Relaxed structures: Pm-3m NbIr3(100) on I41/amd Mo2N(001)

5 cells of NbIr3(100) on 4 of Mo2N(001), with [02-1] along [100]; the film is strained by −2.1% and −2.1% in the plane and +1.6% along its normal. The learned potential PET-MAD placed the film on the substrate, for up to three pairs of terminations. DFT then relaxed up to 6 Å on each side of the interface, with the rest of the substrate held and the rest of the film rigid, and the same atoms of each slab alone.

The interface (45 Ir, 48 Mo, 24 N and 15 Nb atoms), relaxed in r2SCAN+rVV10:
132
Lattice="8.5105 0 0 0 8.5105 0 0 0 35.84" pbc="T T F"
N 4.229 2.052 6.82
N 8.484 2.052 6.82
N 4.229 6.308 6.82
N 8.484 6.308 6.82
Mo 2.103 2.256 7.115
Mo 6.358 2.256 7.115
Mo 2.103 6.511 7.115
Mo 6.358 6.511 7.115
Mo 4.241 4.224 7.162
Mo 8.497 4.224 7.162
Mo 4.241 8.479 7.162
Mo 8.497 8.479 7.162
Mo 2.103 0.007 8.872
Mo 6.358 0.007 8.872
Mo 2.103 4.263 8.872
Mo 6.358 4.263 8.872
Mo 4.226 2.08 8.989
Mo 8.481 2.08 8.989
Mo 4.226 6.335 8.989
Mo 8.481 6.335 8.989
N 2.089 2.107 9.112
N 6.345 2.107 9.112
N 2.089 6.362 9.112
N 6.345 6.362 9.112
Mo 4.222 0.022 10.916
Mo 8.477 0.022 10.916
Mo 4.222 4.277 10.916
Mo 8.477 4.277 10.916
N 2.078 0.001 10.997
N 6.333 0.001 10.997
N 2.078 4.256 10.997
N 6.333 4.256 10.997
Mo 2.145 2.131 11.181
Mo 6.4 2.131 11.181
Mo 2.145 6.386 11.181
Mo 6.4 6.386 11.181
Mo 0.002 2.127 12.798
Mo 4.255 2.121 12.847
Mo 8.496 6.38 12.803
Mo 4.242 6.382 12.852
N 4.255 4.248 12.965
N 0 4.253 12.997
N 0 8.508 12.999
N 4.254 8.505 12.983
Mo 6.385 4.249 13.109
Mo 2.124 4.252 13.105
Mo 2.125 8.507 13.109
Mo 6.388 8.502 13.108
N 0.021 2.128 14.849
Mo 2.147 2.101 14.913
N 4.266 2.12 14.925
N 4.236 6.39 14.925
Mo 6.351 6.419 14.909
N 8.481 6.371 14.857
Mo 6.429 2.195 14.984
Mo 2.075 6.305 14.99
Mo 4.275 0.007 15.094
Mo 0.015 4.247 15.112
Mo 4.253 4.252 15.057
Mo 0.001 8.505 15.108
Mo 6.434 0.113 16.924
Mo 2.079 8.391 16.927
N 2.454 1.86 17.008
Mo 0.154 2.031 16.974
Mo 4.627 2.295 16.972
Mo 2.227 3.961 16.955
Mo 6.292 4.544 16.953
Mo 3.895 6.213 16.972
Mo 8.376 6.47 16.978
N 6.067 6.645 17.004
N 6.689 2.432 17.083
N 1.833 6.071 17.093
Nb 0.007 0.002 19.217
Nb 3.265 1.728 19.218
Nb 6.802 3.273 19.246
Ir 4.263 4.257 19.151
Nb 5.261 6.785 19.218
Ir 5.87 0.81 19.345
Nb 1.723 5.239 19.253
Ir 2.655 7.702 19.344
Ir 0.827 2.632 19.373
Ir 7.697 5.88 19.373
Ir 1.696 0.869 21.248
Ir 5.08 2.562 21.22
Ir 2.576 3.441 21.226
Ir 5.949 5.072 21.226
Ir 3.445 5.951 21.22
Ir 6.828 7.643 21.25
Ir 4.263 0.001 21.284
Ir 7.648 1.684 21.255
Ir 0.007 4.256 21.291
Ir 0.876 6.829 21.253
Ir 5.962 0.85 23.232
Nb 3.411 1.707 23.249
Ir 0.858 2.557 23.232
Nb 6.808 3.403 23.248
Ir 4.263 4.256 23.229
Nb 1.716 5.109 23.248
Ir 7.667 5.956 23.233
Nb 5.114 6.806 23.249
Ir 2.563 7.663 23.232
Nb 0.007 0.001 23.257
Ir 4.263 0.001 25.201
Ir 1.709 0.852 25.201
Ir 7.667 1.703 25.201
Ir 5.113 2.555 25.201
Ir 2.561 3.405 25.201
Ir 0.007 4.257 25.201
Ir 5.965 5.107 25.201
Ir 3.411 5.959 25.201
Ir 0.859 6.809 25.201
Ir 6.815 7.661 25.201
Nb 0.007 0.001 27.243
Ir 5.965 0.851 27.197
Nb 3.412 1.703 27.243
Ir 0.858 2.553 27.197
Nb 6.816 3.405 27.243
Ir 4.263 4.255 27.197
Nb 1.71 5.107 27.243
Ir 7.667 5.958 27.197
Nb 5.114 6.809 27.243
Ir 2.56 7.66 27.197
Ir 4.266 -0.001 29.068
Ir 1.712 0.851 29.067
Ir 7.67 1.702 29.068
Ir 5.116 2.554 29.067
Ir 2.564 3.404 29.068
Ir 0.01 4.256 29.067
Ir 5.968 5.106 29.068
Ir 3.414 5.958 29.067
Ir 0.862 6.808 29.068
Ir 6.818 7.66 29.067

The strained slab of Pm-3m NbIr3(100) alone (45 Ir and 15 Nb atoms), relaxed in r2SCAN+rVV10:
60
Lattice="8.5105 0 0 0 8.5105 0 0 0 23.04" pbc="T T F"
Nb 0.033 0.002 6.584
Nb 3.437 1.704 6.584
Nb 6.841 3.406 6.584
Nb 1.735 5.108 6.584
Nb 5.139 6.81 6.584
Ir 5.99 0.852 6.692
Ir 0.884 2.554 6.692
Ir 4.288 4.257 6.692
Ir 7.692 5.959 6.692
Ir 2.586 7.661 6.692
Ir 4.288 0.002 8.592
Ir 1.735 0.853 8.592
Ir 7.692 1.704 8.592
Ir 5.139 2.555 8.592
Ir 2.586 3.406 8.592
Ir 0.033 4.257 8.592
Ir 5.99 5.108 8.592
Ir 3.437 5.959 8.592
Ir 0.884 6.81 8.592
Ir 6.841 7.661 8.592
Nb 0.033 0.002 10.584
Ir 5.99 0.853 10.569
Nb 3.437 1.704 10.584
Ir 0.884 2.555 10.569
Nb 6.841 3.406 10.584
Ir 4.288 4.257 10.569
Nb 1.735 5.108 10.584
Ir 7.692 5.959 10.569
Nb 5.139 6.81 10.584
Ir 2.586 7.661 10.569
Ir 4.288 0.001 12.537
Ir 1.734 0.853 12.536
Ir 7.692 1.703 12.537
Ir 5.138 2.555 12.536
Ir 2.586 3.405 12.537
Ir 0.032 4.257 12.536
Ir 5.99 5.108 12.537
Ir 3.436 5.959 12.536
Ir 0.884 6.81 12.537
Ir 6.841 7.661 12.536
Ir 5.99 0.852 14.532
Ir 0.884 2.554 14.532
Ir 4.288 4.256 14.532
Ir 7.692 5.958 14.532
Ir 2.586 7.66 14.532
Nb 0.033 0.002 14.578
Nb 3.437 1.704 14.578
Nb 6.841 3.406 14.578
Nb 1.735 5.108 14.578
Nb 5.139 6.81 14.578
Ir 4.291 0 16.402
Ir 1.737 0.852 16.402
Ir 7.695 1.702 16.402
Ir 5.141 2.554 16.402
Ir 2.589 3.404 16.402
Ir 0.035 4.256 16.402
Ir 5.993 5.106 16.402
Ir 3.439 5.958 16.402
Ir 0.887 6.809 16.402
Ir 6.843 7.66 16.402

The interface (45 Ir, 48 Mo, 24 N and 15 Nb atoms), relaxed in r2SCAN+rVV10:
132
Lattice="8.5105 0 0 0 8.5105 0 0 0 35.84" pbc="T T F"
N 4.229 2.052 6.811
N 8.484 2.052 6.811
N 4.229 6.308 6.811
N 8.484 6.308 6.811
Mo 2.103 2.256 7.106
Mo 6.358 2.256 7.106
Mo 2.103 6.511 7.106
Mo 6.358 6.511 7.106
Mo 4.241 4.224 7.154
Mo 8.497 4.224 7.154
Mo 4.241 8.479 7.154
Mo 8.497 8.479 7.154
Mo 2.103 0.007 8.863
Mo 6.358 0.007 8.863
Mo 2.103 4.263 8.863
Mo 6.358 4.263 8.863
Mo 4.226 2.08 8.981
Mo 8.481 2.08 8.981
Mo 4.226 6.335 8.981
Mo 8.481 6.335 8.981
N 2.089 2.107 9.103
N 6.345 2.107 9.103
N 2.089 6.362 9.103
N 6.345 6.362 9.103
Mo 4.222 0.022 10.908
Mo 8.477 0.022 10.908
Mo 4.222 4.277 10.908
Mo 8.477 4.277 10.908
N 2.078 0.001 10.989
N 6.333 0.001 10.989
N 2.078 4.256 10.989
N 6.333 4.256 10.989
Mo 2.145 2.131 11.173
Mo 6.4 2.131 11.173
Mo 2.145 6.386 11.173
Mo 6.4 6.386 11.173
Mo 4.286 2.126 12.862
Mo 8.496 2.12 12.866
Mo 0.031 6.383 12.875
Mo 4.239 6.377 12.857
N 0.011 4.257 12.995
N 4.266 4.253 12.999
N 0.012 8.506 12.994
N 4.265 8.501 12.997
Mo 6.399 0.021 13.075
Mo 6.396 4.219 13.079
Mo 2.14 4.285 13.073
Mo 2.141 8.466 13.081
Mo 2.139 2.133 14.737
Mo 6.391 2.132 14.806
Mo 6.393 6.39 14.79
Mo 2.139 6.379 14.895
N 4.266 6.359 14.934
N 0 2.103 14.953
N 4.277 2.121 14.962
N 0.013 6.374 14.97
Mo 0.021 4.233 15.118
Mo 4.268 4.244 15.145
Mo 0.033 8.496 15.139
Mo 4.265 8.502 15.124
N 2.141 2.12 16.718
N 6.4 6.367 16.785
Mo 2.107 0.053 16.873
N 6.396 2.097 16.913
Mo 2.222 4.176 16.892
Mo 6.308 4.269 16.952
N 2.138 6.372 17.019
Mo 6.551 8.472 16.996
Mo 4.248 1.992 17.078
Mo 0.028 2.241 17.058
Mo 0.039 6.158 17.101
Mo 4.235 6.557 17.056
Ir 6.338 2.158 19.031
Ir 2.086 6.411 19.137
Ir 2.967 0.461 19.243
Ir 1.201 3.85 19.216
Ir 0.39 1.259 19.299
Ir 3.783 3.049 19.292
Ir 7.222 4.716 19.283
Ir 4.665 5.524 19.307
Ir 8.022 7.291 19.302
Ir 5.468 8.1 19.271
Nb 4.654 1.319 21.14
Nb 8.035 2.994 21.142
Nb 2.919 4.735 21.147
Nb 6.345 6.411 21.12
Ir 7.164 0.476 21.203
Ir 2.087 2.157 21.16
Ir 5.516 3.829 21.203
Ir 0.406 5.569 21.199
Ir 3.775 7.25 21.197
Nb 1.252 8.084 21.156
Ir 2.941 0.455 23.166
Ir 0.389 1.305 23.172
Ir 6.343 2.154 23.191
Ir 3.787 3.003 23.174
Ir 1.236 3.854 23.166
Ir 7.196 4.707 23.174
Ir 4.64 5.553 23.171
Ir 2.088 6.409 23.183
Ir 8.044 7.265 23.174
Ir 5.488 8.112 23.175
Ir 7.193 0.451 25.149
Nb 4.642 1.304 25.108
Ir 2.087 2.153 25.149
Nb 8.047 3.006 25.108
Ir 5.491 3.856 25.149
Nb 2.94 4.709 25.108
Ir 0.384 5.558 25.149
Nb 6.345 6.411 25.108
Ir 3.789 7.26 25.149
Nb 1.238 8.113 25.108
Ir 2.939 0.451 27.128
Ir 0.387 1.301 27.129
Ir 6.343 2.154 27.128
Ir 3.791 3.003 27.129
Ir 1.237 3.856 27.128
Ir 7.195 4.705 27.129
Ir 4.641 5.558 27.128
Ir 2.089 6.407 27.129
Ir 8.046 7.26 27.128
Ir 5.493 8.109 27.129
Ir 7.196 0.451 29.038
Ir 2.09 2.153 29.038
Ir 5.494 3.855 29.038
Ir 0.388 5.557 29.038
Ir 3.792 7.259 29.038
Nb 4.646 1.304 29.089
Nb 8.05 3.006 29.089
Nb 2.943 4.708 29.089
Nb 6.348 6.41 29.089
Nb 1.241 8.112 29.089

The strained slab of Pm-3m NbIr3(100) alone (45 Ir and 15 Nb atoms), relaxed in r2SCAN+rVV10:
60
Lattice="8.5105 0 0 0 8.5105 0 0 0 23.04" pbc="T T F"
Ir 2.763 0.714 6.622
Ir 0.21 1.565 6.622
Ir 6.168 2.416 6.622
Ir 3.615 3.267 6.622
Ir 1.061 4.118 6.622
Ir 7.019 4.969 6.622
Ir 4.466 5.821 6.622
Ir 1.913 6.671 6.622
Ir 7.87 7.523 6.622
Ir 5.317 8.374 6.622
Nb 4.466 1.565 8.411
Nb 7.87 3.267 8.411
Nb 2.764 4.969 8.411
Nb 6.168 6.672 8.411
Nb 1.062 8.374 8.411
Ir 7.019 0.714 8.534
Ir 1.913 2.416 8.534
Ir 5.317 4.119 8.534
Ir 0.21 5.821 8.534
Ir 3.615 7.523 8.534
Ir 2.764 0.714 10.489
Ir 0.21 1.565 10.489
Ir 6.168 2.416 10.489
Ir 3.615 3.267 10.489
Ir 1.061 4.118 10.489
Ir 7.019 4.969 10.489
Ir 4.466 5.821 10.489
Ir 1.912 6.671 10.489
Ir 7.87 7.523 10.489
Ir 5.317 8.373 10.489
Nb 4.467 1.566 12.425
Nb 7.871 3.268 12.425
Nb 2.765 4.971 12.425
Nb 6.169 6.673 12.425
Nb 1.063 8.375 12.425
Ir 7.017 0.713 12.466
Ir 1.911 2.415 12.466
Ir 5.315 4.117 12.466
Ir 0.209 5.82 12.466
Ir 3.613 7.522 12.466
Ir 2.764 0.713 14.445
Ir 0.211 1.563 14.446
Ir 6.168 2.416 14.445
Ir 3.616 3.265 14.446
Ir 1.062 4.118 14.445
Ir 7.02 4.967 14.446
Ir 4.466 5.82 14.445
Ir 1.913 6.669 14.446
Ir 7.87 7.522 14.445
Ir 5.318 8.371 14.446
Ir 7.02 0.713 16.354
Nb 4.47 1.566 16.405
Ir 1.914 2.415 16.354
Nb 7.874 3.268 16.405
Ir 5.318 4.117 16.354
Nb 2.768 4.97 16.405
Ir 0.212 5.819 16.354
Nb 6.172 6.672 16.405
Ir 3.616 7.521 16.354
Nb 1.066 8.374 16.405
